Relaxed point defects in IrGaB2O6 (R-3)

Each is one defect in a periodic cell, named by the atoms that it adds and removes. Nearby atoms may have rearranged, and its site needn't be the most stable one. Unless it was free, the lattice is the bulk crystal's, which may come from another functional.

One interstitial Ga atom (B22Ga12Ir11O66, charge +1), loosely relaxed in r2SCAN:
111
Lattice="-2.3184 -1.3385 9.5682 -9.2735 2.677 -4.7841 2.3184 -9.3696 -4.7841" pbc="T T T"
Ga -6.972 -3.982 -7.228
O -5.712 -6.737 -6.606
O -2.923 -8.01 -6.194
B -7.022 -6.683 -6.191
B -2.259 -6.786 -6.09
O -5.393 -3.74 -6.063
O -7.581 -5.448 -5.99
O -7.896 -2.7 -6.02
Ir -4.579 -6.677 -4.99
Ir -6.951 -1.328 -4.831
Ga -5.073 -4.587 -4.412
O -8.561 1.115 -3.762
O -5.898 -7.831 -3.724
O -5.967 0.042 -3.675
O 0.692 -9.233 -3.554
B 0.016 -8.034 -3.567
O -6.248 -2.844 -3.599
O -8.631 -1.22 -3.58
O -1.35 -8.004 -3.543
O 0.709 -6.844 -3.545
O -1.724 -5.217 -3.532
B -2.322 -3.989 -3.495
O -8.478 -3.86 -3.522
O -3.97 -1.204 -3.513
B -4.513 -8.099 -3.41
B -7.143 -3.898 -3.384
O -3.702 -3.858 -3.401
O -6.489 -5.079 -3.266
O -3.816 -6.948 -3.141
Ga -6.974 1.272 -2.663
Ga -2.216 -6.686 -2.264
Ga -7.011 -6.634 -2.302
Ga -4.588 -2.585 -2.236
O -7.609 -0.085 -1.301
O -0.901 -9.418 -1.196
O -5.401 -6.472 -1.157
O -0.693 -6.496 -1.163
O -7.948 -5.327 -1.184
B -4.633 -5.325 -1.152
B 0.013 -5.315 -1.189
O -5.261 -4.094 -1.155
O -0.657 -4.12 -1.207
O -7.681 -2.482 -1.25
O -0.911 -1.372 -1.236
B -6.976 -1.302 -1.237
O -5.598 -1.345 -1.209
B -2.277 -1.315 -1.193
O -2.937 -0.112 -1.216
O -10.042 1.523 -1.241
O -2.899 -8.175 -1.123
O -3.262 -5.389 -1.135
O -3.01 -2.471 -1.144
Ir -4.622 -8.01 -0.02
Ir 0.006 -8.012 0.03
Ir -6.961 -3.978 0.019
Ir -2.326 -4.007 0.046
Ir -4.601 -0.014 0.003
Ir -9.251 0.054 -0.037
O -6.332 -7.877 1.1
O -8.345 -6.551 1.092
B -0.025 -2.698 1.147
O 0.741 -9.524 1.237
B -6.978 -6.658 1.162
O -8.628 -3.837 1.227
B -9.281 -2.63 1.201
O -8.543 -1.468 1.181
O -6.268 0.044 1.234
O -1.651 -7.882 1.25
O -3.713 -6.68 1.269
B -2.335 -6.69 1.254
O -6.247 -5.49 1.259
O -1.652 -5.5 1.275
O -3.98 -3.894 1.276
B -4.627 -2.685 1.261
O -6 -2.643 1.253
O -1.39 -2.639 1.255
O -3.916 -1.506 1.26
Ga -2.289 -9.366 2.378
Ga -4.667 -5.388 2.414
Ga -0.09 -5.287 2.444
Ga -6.931 -1.339 2.386
Ga -2.336 -1.344 2.394
O -7.878 0.043 3.445
O -5.36 -7.001 3.502
B -6.949 -3.932 3.5
O -7.585 -2.727 3.549
O -9.952 -1.16 3.5
B -9.254 0.02 3.491
O -9.935 1.217 3.495
O -0.735 -9.157 3.56
O -3.222 -8.086 3.566
B -0.041 -7.974 3.601
O -0.699 -6.769 3.607
O -3.083 -5.183 3.594
O -5.59 -4.066 3.595
B -2.365 -4.005 3.605
O -0.982 -4.029 3.619
O -2.999 -2.796 3.578
O -5.332 -1.182 3.572
B -4.598 -0.018 3.619
Ir 0 -10.679 4.733
Ir -2.354 -6.68 4.817
Ir -4.633 -2.675 4.813
O -6.185 -0.164 5.946
O -1.385 -5.287 6.012
O -3.9 -4.173 6.039
O -1.638 -2.532 5.983
B -6.908 -1.326 5.968
O -3.672 -1.296 6.012
B -2.296 -1.327 5.994
Ga -2.304 -4 7.169

One interstitial Ga atom (B22Ga12Ir11O66, charge +2, atomic moments summing to 0.9 μB), loosely relaxed in r2SCAN:
111
Lattice="-2.3184 -1.3385 9.5682 -9.2735 2.677 -4.7841 2.3184 -9.3696 -4.7841" pbc="T T T"
Ga -7.048 -4.011 -7.179
O -3.049 -7.879 -6
O -5.588 -6.753 -5.97
B -6.97 -6.696 -5.976
B -2.314 -6.722 -5.984
O -7.609 -5.479 -5.987
O -5.323 -3.904 -6.005
O -7.91 -2.727 -5.988
Ir -4.634 -5.397 -4.777
Ga -4.945 -2.394 -4.805
Ir -7.051 -1.303 -4.76
Ir -9.266 2.664 -4.759
O 0.647 -9.251 -3.557
B -0.022 -8.054 -3.556
O -1.395 -8.007 -3.55
B -2.339 -3.982 -3.578
O -3.758 -3.866 -3.622
O -4.045 -1.211 -3.6
B -4.646 -8.034 -3.538
O -3.926 -6.864 -3.518
O 0.681 -6.878 -3.535
O -6.308 -5.269 -3.53
O -1.724 -5.2 -3.541
B -6.995 -4.089 -3.504
O -8.349 -4.004 -3.526
O -6.057 0.094 -3.54
O -8.562 1.162 -3.518
O -6.262 -2.884 -3.448
O -8.71 -1.209 -3.373
Ga -6.989 -6.735 -2.359
Ga -2.321 -6.71 -2.381
Ga -6.983 1.356 -2.355
Ga -4.622 -2.718 -2.095
O -5.592 -1.342 -1.255
O -2.985 -0.152 -1.252
O -2.991 -8.183 -1.216
O -5.389 -6.532 -1.153
O -0.735 -6.538 -1.215
O -7.932 -5.421 -1.205
B -4.628 -5.398 -1.183
O -3.26 -5.397 -1.236
B -0.016 -5.366 -1.209
O -5.292 -4.188 -1.165
O -0.645 -4.147 -1.211
O -7.667 -2.528 -1.246
O -2.99 -2.52 -1.189
O -0.92 -1.375 -1.208
B -6.978 -1.334 -1.218
B -2.286 -1.328 -1.198
O -7.608 -0.126 -1.181
O -10.01 1.509 -1.201
Ir -0.012 -8.052 0.013
Ir -4.65 -8.047 0.001
Ir -6.989 -4.007 -0.03
Ir -2.295 -4.036 0.019
Ir -9.275 0.004 0.025
Ir -4.635 -0.003 0.003
O -5.935 -2.607 1.025
O -8.712 -3.929 1.105
O 0.693 -9.559 1.245
O -1.671 -7.943 1.22
O -3.685 -6.68 1.193
B -2.299 -6.732 1.197
O -1.603 -5.554 1.235
O -3.942 -3.923 1.227
B -9.301 -2.687 1.191
B -4.581 -2.7 1.169
O -1.413 -2.619 1.241
O -8.56 -1.526 1.2
O -3.886 -1.515 1.221
O -6.295 0.134 1.216
O -6.299 -7.785 1.256
O -8.361 -6.631 1.274
B -7.012 -6.635 1.334
B -0.043 -2.676 1.315
O -8.334 1.368 1.269
O -6.378 -5.307 1.529
Ga -6.913 -1.354 2.281
Ga -2.313 -9.382 2.407
Ga -4.401 -5.439 2.428
Ga -0.042 -5.378 2.44
Ga -2.325 -1.329 2.403
B -6.682 -4.38 2.779
O -7.329 -3.087 2.955
O -5.419 -4.221 3.461
O -5.36 -1.196 3.526
O -0.741 -9.234 3.575
O -3.258 -8.086 3.566
B -0.032 -8.058 3.578
O -0.698 -6.853 3.559
O -5.272 -6.848 3.577
O -2.958 -5.204 3.61
O -0.923 -4.054 3.623
B -2.278 -4.01 3.621
O -2.96 -2.816 3.58
O -9.983 -1.197 3.552
O -7.876 -0.106 3.565
B -9.248 -0.03 3.571
B -4.645 -0.017 3.562
O -3.271 -0.047 3.563
O -9.907 1.176 3.593
Ir -4.616 -2.693 4.735
Ir -2.33 -6.712 4.823
O -1.402 -5.32 6.032
O -3.928 -4.166 6.004
O -1.678 -2.565 6.027
B -2.34 -1.363 6.001
B -7.015 -1.274 6.023
O -3.724 -1.327 5.977
O -6.238 -0.169 6.028
Ga -2.319 -4.025 7.187

One interstitial Ir atom (B22Ga11Ir12O66, charge +3), loosely relaxed in r2SCAN:
111
Lattice="-2.3184 -1.3385 9.5682 -9.2735 2.677 -4.7841 2.3184 -9.3696 -4.7841" pbc="T T T"
Ga -6.995 -4.049 -7.25
O -5.333 -3.89 -6.214
O -3.063 -7.857 -5.985
B -7 -6.683 -6.002
O -5.612 -6.694 -5.994
B -2.317 -6.701 -5.99
O -7.646 -5.477 -6.024
O -7.884 -2.752 -5.988
Ir -4.636 -5.35 -4.833
Ir -6.952 -1.369 -4.827
Ir -4.651 -2.693 -3.994
O 0.658 -9.263 -3.574
B 0.009 -8.054 -3.572
B -4.672 -7.999 -3.594
O 0.731 -6.884 -3.587
O -3.936 -6.825 -3.613
O -6.337 -5.276 -3.595
B -7.125 -4.172 -3.602
O -3.505 -4.208 -3.621
B -2.127 -4.095 -3.592
O -6.531 -2.92 -3.608
O -8.58 -1.228 -3.594
B -9.241 -0.006 -3.566
O -6.035 0.06 -3.578
O -8.536 1.169 -3.557
O -1.362 -7.992 -3.542
O -1.52 -5.29 -3.493
O -8.462 -4.098 -3.51
Ga -6.994 -6.748 -2.392
Ga -2.297 -6.727 -2.371
Ga -6.98 1.371 -2.381
Ga -4.637 -2.671 -1.647
O -5.346 -6.592 -1.3
O -7.679 -0.097 -1.252
O -2.984 -8.18 -1.25
O -0.716 -6.546 -1.214
B -4.613 -5.451 -1.2
O -7.893 -5.427 -1.221
O -3.245 -5.413 -1.224
B 0.004 -5.378 -1.203
O -0.627 -4.157 -1.201
O -7.702 -2.511 -1.227
O -0.889 -1.366 -1.244
B -7.057 -1.306 -1.185
B -2.244 -1.291 -1.167
O -2.968 -0.131 -1.215
O -10.016 1.508 -1.233
O -5.318 -4.264 -1.116
O -2.921 -2.495 -1.084
O -5.674 -1.279 -1.116
Ir -0.048 -8.083 -0.018
Ir -4.638 -8.026 -0.019
Ir -2.269 -4.052 0.049
Ir -6.989 -4.044 0.018
Ir -9.311 0.003 -0.01
Ir -4.641 0.04 0.047
O 0.675 -9.577 1.22
O -1.685 -7.954 1.212
O -6.29 -7.911 1.23
O -8.326 -6.672 1.209
B -6.954 -6.71 1.193
O -3.687 -6.668 1.195
B -2.312 -6.733 1.213
O -6.214 -5.551 1.165
O -1.587 -5.567 1.239
O -8.661 -3.897 1.178
O -3.961 -3.883 1.231
B -9.287 -2.675 1.192
O -1.342 -2.668 1.246
O -6.009 -2.629 1.192
O -8.567 -1.5 1.186
O -6.312 0.174 1.214
O -8.358 1.38 1.201
B -4.633 -2.681 1.269
O -3.925 -1.5 1.26
Ga -4.599 -5.396 2.324
Ga -6.97 -1.293 2.314
Ga -2.306 -9.365 2.42
Ga -0.035 -5.375 2.415
Ga -2.308 -1.35 2.381
B -6.96 -4.023 3.275
O -5.572 -4.027 3.359
O -7.66 -2.823 3.354
O -0.714 -9.232 3.548
O -0.654 -6.853 3.538
O -3.283 -0.081 3.535
O -7.877 -0.049 3.547
O -3.265 -8.078 3.569
B 0.004 -8.059 3.552
O -5.286 -6.814 3.572
O -3.052 -5.223 3.557
B -2.333 -4.055 3.574
O -0.962 -4.067 3.556
O -3.004 -2.845 3.58
O -9.947 -1.201 3.58
O -5.396 -1.188 3.575
B -9.246 -0.008 3.576
B -4.65 -0.021 3.552
O -9.919 1.181 3.566
Ir -4.657 -2.69 4.74
Ir -2.288 -6.725 4.768
Ir -11.574 1.328 4.784
O -1.383 -5.329 6.015
O -3.889 -4.195 5.997
O -1.677 -2.582 6.023
O -6.217 -2.289 5.956
O -3.732 -1.351 5.964
B -2.344 -1.385 5.992
B -7.002 -1.15 5.982
O -6.267 -0.03 6.089
Ga -2.283 -4.035 7.189

One interstitial Ir atom (B22Ga11Ir12O66, charge +2, atomic moments summing to 1 μB), loosely relaxed in r2SCAN:
111
Lattice="-2.3184 -1.3385 9.5682 -9.2735 2.677 -4.7841 2.3184 -9.3696 -4.7841" pbc="T T T"
Ga -6.975 -4.05 -7.225
O -5.326 -3.9 -6.18
O -3.051 -7.868 -5.978
B -6.988 -6.705 -6.018
O -5.611 -6.748 -6.027
B -2.309 -6.708 -5.997
O -7.634 -5.492 -6.022
O -7.911 -2.737 -6.01
Ir -4.64 -5.395 -4.858
Ir -6.982 -1.374 -4.842
Ir -4.764 -2.526 -3.895
O -6.607 -3.028 -3.777
O -3.584 -4.104 -3.704
O 0.664 -9.258 -3.571
B -4.664 -8.016 -3.584
B 0.018 -8.045 -3.564
O -3.928 -6.85 -3.598
O 0.738 -6.876 -3.568
O -6.342 -5.318 -3.586
B -7.172 -4.245 -3.63
B -2.211 -4.042 -3.622
O -8.595 -1.245 -3.597
B -9.241 -0.018 -3.573
O -5.981 0.052 -3.583
O -8.524 1.149 -3.572
O -1.352 -7.974 -3.546
O -1.592 -5.247 -3.525
O -8.509 -4.17 -3.461
Ga -6.985 -6.746 -2.396
Ga -2.315 -6.698 -2.399
Ga -6.962 1.347 -2.389
Ga -4.643 -2.685 -1.626
O -2.977 -8.154 -1.253
O -5.345 -6.594 -1.309
O -0.892 -1.358 -1.253
O -7.676 -0.121 -1.268
O -0.735 -6.539 -1.226
O -7.893 -5.436 -1.191
B -4.621 -5.449 -1.2
O -3.254 -5.392 -1.242
B -0.02 -5.372 -1.219
O -0.643 -4.148 -1.211
O -7.676 -2.537 -1.25
B -7.047 -1.323 -1.171
B -2.249 -1.284 -1.16
O -2.959 -0.117 -1.187
O -10.022 1.494 -1.237
O -5.324 -4.273 -1.075
O -2.926 -2.484 -1.063
O -5.675 -1.298 -1.041
Ir -0.057 -8.09 -0.033
Ir -4.634 -8.013 -0.024
Ir -6.992 -4.054 0.044
Ir -2.275 -4.049 0.049
Ir -9.302 -0.007 -0.016
Ir -4.638 0.04 0.065
O 0.696 -9.566 1.209
O -6.292 -7.921 1.221
O -1.687 -7.947 1.208
O -8.325 -6.678 1.219
B -6.954 -6.719 1.204
O -3.688 -6.652 1.192
B -2.314 -6.727 1.21
O -6.217 -5.559 1.184
O -1.585 -5.565 1.237
O -8.667 -3.898 1.201
O -3.962 -3.89 1.239
B -9.291 -2.678 1.203
O -1.339 -2.665 1.234
O -6.009 -2.646 1.221
O -8.559 -1.511 1.187
O -6.314 0.151 1.223
O -8.353 1.363 1.202
B -4.633 -2.688 1.284
O -3.925 -1.509 1.263
Ga -6.968 -1.315 2.333
Ga -2.297 -9.362 2.418
Ga -4.609 -5.393 2.351
Ga -0.025 -5.399 2.416
Ga -2.304 -1.354 2.374
B -6.937 -4.048 3.355
O -5.554 -4.034 3.396
O -7.647 -2.84 3.396
O -5.283 -6.833 3.546
O -0.939 -4.087 3.549
O -2.959 -2.847 3.526
O -3.283 -0.067 3.496
O -7.879 -0.047 3.548
B -4.65 0.003 3.524
O -0.711 -9.232 3.553
O -3.254 -8.077 3.576
B 0.006 -8.058 3.572
O -0.656 -6.855 3.569
O -3.042 -5.221 3.559
B -2.31 -4.06 3.55
O -9.956 -1.183 3.566
O -5.389 -1.161 3.551
B -9.247 -0.001 3.566
O -9.919 1.191 3.56
Ir -4.602 -2.651 4.706
Ir -2.301 -6.715 4.787
Ir -11.57 1.326 4.783
O -1.388 -5.316 6.018
O -3.906 -4.168 5.991
O -1.67 -2.573 6.012
O -6.082 -2.222 5.983
B -2.326 -1.368 5.985
O -3.703 -1.316 5.958
B -6.934 -1.138 5.982
O -6.261 0.02 6.108
Ga -2.309 -4.024 7.169

One interstitial B atom (B23Ga11Ir11O66, charge +3), loosely relaxed in r2SCAN:
111
Lattice="-2.3184 -1.3385 9.5682 -9.2735 2.677 -4.7841 2.3184 -9.3696 -4.7841" pbc="T T T"
Ir -6.94 -6.696 -9.549
Ga -7.013 -4.031 -7.195
O -3.035 -7.862 -5.999
B -6.939 -6.68 -5.995
O -5.563 -6.718 -5.991
B -2.342 -6.678 -5.98
O -7.628 -5.488 -6.013
O -5.46 -3.885 -6.004
O -7.886 -2.705 -5.979
Ir -4.659 -5.338 -4.778
Ir -6.897 -1.36 -4.752
O 0.665 -9.171 -3.568
O -6.043 -7.965 -3.573
B -4.664 -7.982 -3.583
B -0.021 -7.973 -3.574
O -3.921 -6.819 -3.567
O 0.691 -6.801 -3.585
O -6.311 -5.251 -3.552
O -8.324 -4.004 -3.579
B -6.949 -4.035 -3.56
O -3.746 -3.903 -3.554
O -8.565 -1.236 -3.563
B -9.212 -0.022 -3.57
O -8.503 1.157 -3.557
O -1.393 -7.959 -3.531
O -1.681 -5.088 -3.532
B -2.391 -3.925 -3.497
O -6.216 -2.861 -3.518
O -5.891 -0.025 -3.529
O -3.757 -1.194 -3.376
Ga -6.987 -6.708 -2.381
Ga -2.316 -6.623 -2.394
Ga -9.222 -2.724 -2.4
Ga -6.931 1.328 -2.383
Ga -4.691 -2.721 -2.266
O -2.955 -8.097 -1.225
O -5.357 -6.563 -1.227
O -0.706 -6.532 -1.21
O -7.913 -5.399 -1.221
B -4.649 -5.388 -1.202
O -3.27 -5.379 -1.212
B 0.016 -5.36 -1.177
O -5.318 -4.184 -1.189
O -0.653 -4.153 -1.177
O -7.668 -2.514 -1.211
O -5.58 -1.368 -1.191
B -6.961 -1.337 -1.203
O -7.614 -0.125 -1.226
O -9.971 1.516 -1.239
O -3.059 -2.513 -1.116
O -0.943 -1.406 -1.138
B -2.318 -1.349 -1.069
O -2.953 -0.126 -1.121
Ir -0.012 -8.071 0.006
Ir -4.62 -8.048 -0.004
Ir -6.975 -4.026 0.012
Ir -2.306 -4.033 0.042
Ir -9.276 0.001 -0.008
Ir -4.647 0.019 0.029
O 0.618 -9.608 1.247
O -6.296 -7.938 1.214
O -8.34 -6.664 1.233
B -6.97 -6.733 1.197
O -3.656 -6.695 1.209
B -2.277 -6.73 1.234
O -6.244 -5.57 1.166
O -3.999 -3.895 1.224
B -9.311 -2.683 1.23
B -4.639 -2.669 1.17
O -1.315 -2.652 1.211
O -6.018 -2.618 1.203
O -8.594 -1.507 1.21
O -3.899 -1.502 1.223
O -6.34 0.174 1.19
O -1.641 -7.948 1.262
O -1.581 -5.547 1.268
O -8.638 -3.878 1.259
Ga -4.649 -5.471 2.257
Ga -7.037 -1.284 2.278
Ga -2.205 -1.262 2.283
Ga -2.33 -9.314 2.518
O -5.708 -4.235 3.366
O -2.754 -2.762 3.413
O -5.418 -1.05 3.406
B -7.071 -4.076 3.504
B -2.209 -4.038 3.519
B -4.622 0.086 3.516
O -0.729 -9.21 3.603
O -3.284 -8.025 3.599
B -0.014 -8.032 3.599
O -5.313 -6.808 3.555
O -0.67 -6.824 3.592
O -3.106 -5.075 3.626
O -0.867 -4.114 3.565
O -7.543 -2.798 3.61
O -9.947 -1.192 3.608
O -3.27 -0.097 3.602
B -9.253 -0.003 3.591
O -7.883 -0.042 3.553
O -9.934 1.188 3.561
Ir -4.619 -2.742 3.906
Ir -2.351 -6.625 4.8
B -4.634 -2.675 5.921
O -1.414 -5.295 6.048
O -1.695 -2.619 6.015
O -6.149 -0.168 6.021
B -2.355 -1.433 6.06
B -6.849 -1.33 6.067
O -4.046 -4.002 6.201
O -3.785 -1.502 6.185
Ga -2.259 -4.039 7.308

O in place of one Ga atom (B22Ga10Ir11O67, charge +1, atomic moments summing to 3.7 μB), loosely relaxed in r2SCAN:
110
Lattice="-2.3184 -1.3385 9.5682 -9.2735 2.677 -4.7841 2.3184 -9.3696 -4.7841" pbc="T T T"
Ga -6.968 -4.019 -7.171
O -3.049 -7.866 -6.005
B -6.949 -6.691 -5.982
O -5.569 -6.691 -6.031
B -2.313 -6.702 -6.007
O -7.634 -5.493 -6.022
O -5.36 -3.841 -5.992
O -7.899 -2.721 -6.012
Ir -4.636 -5.338 -4.786
Ir -6.953 -1.36 -4.767
O -6.275 -5.226 -3.728
O 0.633 -9.226 -3.557
B -4.654 -8.044 -3.641
O -1.393 -7.974 -3.56
B -0.02 -8.012 -3.568
O -3.956 -6.84 -3.562
O 0.715 -6.847 -3.569
O -1.677 -5.218 -3.562
B -6.929 -4.058 -3.599
O -8.327 -4.033 -3.567
O -3.706 -3.966 -3.576
B -2.327 -4.01 -3.568
O -8.619 -1.233 -3.555
O -3.99 -1.228 -3.554
B -9.27 -0.019 -3.563
O -6.009 0.039 -3.56
O -8.545 1.154 -3.568
O -6.259 -2.839 -3.519
Ga -2.353 -6.67 -2.398
Ga -4.657 -2.692 -2.385
Ga -6.955 1.342 -2.399
O -7.23 -7.304 -1.986
O -3.257 -5.351 -1.255
O -7.622 -0.148 -1.252
O -9.954 1.484 -1.272
O -0.947 -9.381 -1.248
O -2.971 -8.139 -1.204
O -0.734 -6.5 -1.247
B -9.271 -5.33 -1.165
B -0.001 -5.336 -1.239
O -5.333 -4.156 -1.202
O -0.642 -4.12 -1.237
O -7.686 -2.52 -1.206
O -3.045 -2.515 -1.232
B -6.954 -1.354 -1.221
O -5.582 -1.383 -1.213
O -0.943 -1.382 -1.213
B -2.322 -1.344 -1.22
O -2.968 -0.133 -1.222
B -4.643 -5.369 -1.149
O -5.321 -6.506 -0.952
O -7.944 -5.319 -0.985
Ir -4.609 -8.023 0.036
Ir -0.023 -8.024 -0.026
Ir -6.964 -3.989 0.028
Ir -2.31 -4.011 -0.011
Ir -9.264 -0.02 -0.036
Ir -4.63 -0.001 0.002
Ir -0.03 0 0.034
O 0.687 -9.552 0.927
O -8.293 1.356 0.916
O -6.302 -7.888 1.216
O -1.662 -7.914 1.207
B -6.965 -6.675 1.221
O -3.685 -6.666 1.244
B -2.307 -6.697 1.215
O -1.593 -5.527 1.207
O -8.607 -3.865 1.245
O -3.973 -3.889 1.222
B -9.275 -2.659 1.22
B -4.61 -2.671 1.23
O -5.984 -2.622 1.246
O -1.369 -2.644 1.227
O -8.543 -1.49 1.222
O -3.891 -1.501 1.228
O -8.342 -6.666 1.26
O -6.264 -5.491 1.273
O -6.264 0.135 1.256
Ga -2.291 -9.384 2.403
Ga -0.001 -5.388 2.381
Ga -4.637 -5.346 2.397
Ga -6.921 -1.332 2.384
Ga -2.304 -1.338 2.389
O -5.286 -6.827 3.548
O -0.709 -6.814 3.534
O -0.957 -4.074 3.539
B -2.329 -4.014 3.55
O -9.973 -1.208 3.547
O -0.697 -9.206 3.552
O -3.258 -8.08 3.563
O -3.057 -5.18 3.554
O -5.583 -4.051 3.556
B -6.953 -4.003 3.572
O -7.609 -2.795 3.56
O -2.969 -2.795 3.563
O -5.354 -1.158 3.574
B -9.216 -0.096 3.586
O -7.875 -0.01 3.551
B -4.643 0.015 3.568
O -9.982 1.117 3.681
Ir -2.334 -6.682 4.776
Ir -4.644 -2.682 4.788
B -2.324 -1.314 5.912
O -1.374 -5.302 5.998
O -3.921 -4.178 6.004
O -1.623 -2.522 6.008
B -6.949 -1.353 6.021
O -3.704 -1.329 6.025
O -6.222 -0.187 6.035
Ga -2.33 -3.996 7.152

O in place of one Ga atom (B22Ga10Ir11O67, charge -1, atomic moments summing to 1.9 μB), loosely relaxed in r2SCAN:
110
Lattice="-2.3184 -1.3385 9.5682 -9.2735 2.677 -4.7841 2.3184 -9.3696 -4.7841" pbc="T T T"
Ga -6.958 -4.019 -7.19
O -7.643 -5.492 -6.076
O -3.038 -7.853 -5.991
B -6.969 -6.687 -6.01
O -5.592 -6.732 -5.989
B -2.29 -6.693 -6.01
O -5.365 -3.828 -6.016
O -7.897 -2.702 -6.018
Ir -4.624 -5.321 -4.822
Ir -6.957 -1.337 -4.774
O -6.3 -5.167 -3.798
O 0.602 -9.228 -3.557
B -4.542 -8.013 -3.573
O -1.4 -7.956 -3.56
B -0.024 -8.01 -3.562
O 0.717 -6.851 -3.572
O -1.665 -5.204 -3.563
O -8.339 -3.989 -3.58
B -6.947 -4.024 -3.615
O -3.692 -3.951 -3.589
B -2.318 -3.997 -3.573
O -8.626 -1.219 -3.552
O -3.929 -6.819 -3.541
O -6.263 -2.81 -3.511
O -3.994 -1.234 -3.55
B -9.277 -0.011 -3.55
O -6.007 0.044 -3.548
O -8.556 1.161 -3.54
O -6.592 -7.229 -2.791
Ga -2.317 -6.64 -2.375
Ga -9.259 -2.722 -2.397
Ga -4.661 -2.714 -2.385
Ga -6.951 1.354 -2.392
O -0.729 -6.474 -1.256
O -3.242 -5.346 -1.252
O -9.989 1.496 -1.269
O -0.963 -9.393 -1.245
O -2.98 -8.137 -1.229
B -9.222 -5.356 -1.185
B -4.638 -5.366 -1.151
B 0.002 -5.317 -1.234
O -5.309 -4.154 -1.229
O -0.646 -4.106 -1.225
O -7.687 -2.503 -1.212
O -3.044 -2.513 -1.228
O -5.577 -1.381 -1.21
O -0.944 -1.387 -1.201
B -6.952 -1.344 -1.22
B -2.32 -1.345 -1.215
O -7.604 -0.13 -1.235
O -2.967 -0.135 -1.215
O -7.903 -5.368 -1.079
O -5.303 -6.497 -0.941
Ir -4.611 -8.035 0.047
Ir -0.022 -8.007 -0.047
Ir -6.965 -3.998 0.021
Ir -2.314 -4.006 0
Ir -9.291 -0.015 -0.034
Ir -4.623 0.005 0
Ir -0.021 -0.013 0.034
O 0.623 -9.541 0.991
O -8.284 1.295 1.113
O -1.66 -7.908 1.203
B -6.951 -6.687 1.208
O -3.677 -6.663 1.25
B -2.303 -6.695 1.221
O -1.592 -5.521 1.217
O -8.632 -3.875 1.245
O -3.989 -3.879 1.224
B -9.284 -2.669 1.219
B -4.639 -2.663 1.233
O -1.377 -2.636 1.239
O -8.553 -1.499 1.208
O -3.901 -1.502 1.222
O -6.277 0.138 1.231
O -6.264 -7.883 1.285
O -8.329 -6.682 1.252
O -6.264 -5.498 1.273
O -6.003 -2.6 1.264
Ga -2.271 -9.38 2.403
Ga -4.646 -5.351 2.384
Ga -6.973 -1.335 2.418
Ga -2.325 -1.326 2.39
O -0.68 -6.832 3.53
O -3.049 -5.176 3.55
O -0.955 -4.061 3.541
O -5.585 -4.047 3.549
O -9.972 -1.204 3.526
O -0.693 -9.221 3.564
O -3.235 -8.092 3.559
O -5.235 -6.817 3.553
B -6.956 -4.003 3.558
B -2.328 -4.01 3.555
O -7.611 -2.793 3.569
O -2.976 -2.795 3.561
O -5.373 -1.151 3.572
B -9.292 0.003 3.649
O -7.895 -0.001 3.556
B -4.651 0.018 3.564
O -9.921 1.156 3.851
Ir -2.32 -6.686 4.77
Ir -4.649 -2.676 4.789
B -2.335 -1.317 5.948
O -1.383 -5.298 5.991
O -3.912 -4.167 6.008
O -1.653 -2.532 6.016
B -6.946 -1.354 6.033
O -3.726 -1.347 6.048
O -6.215 -0.198 6.055
Ga -2.302 -3.983 7.175
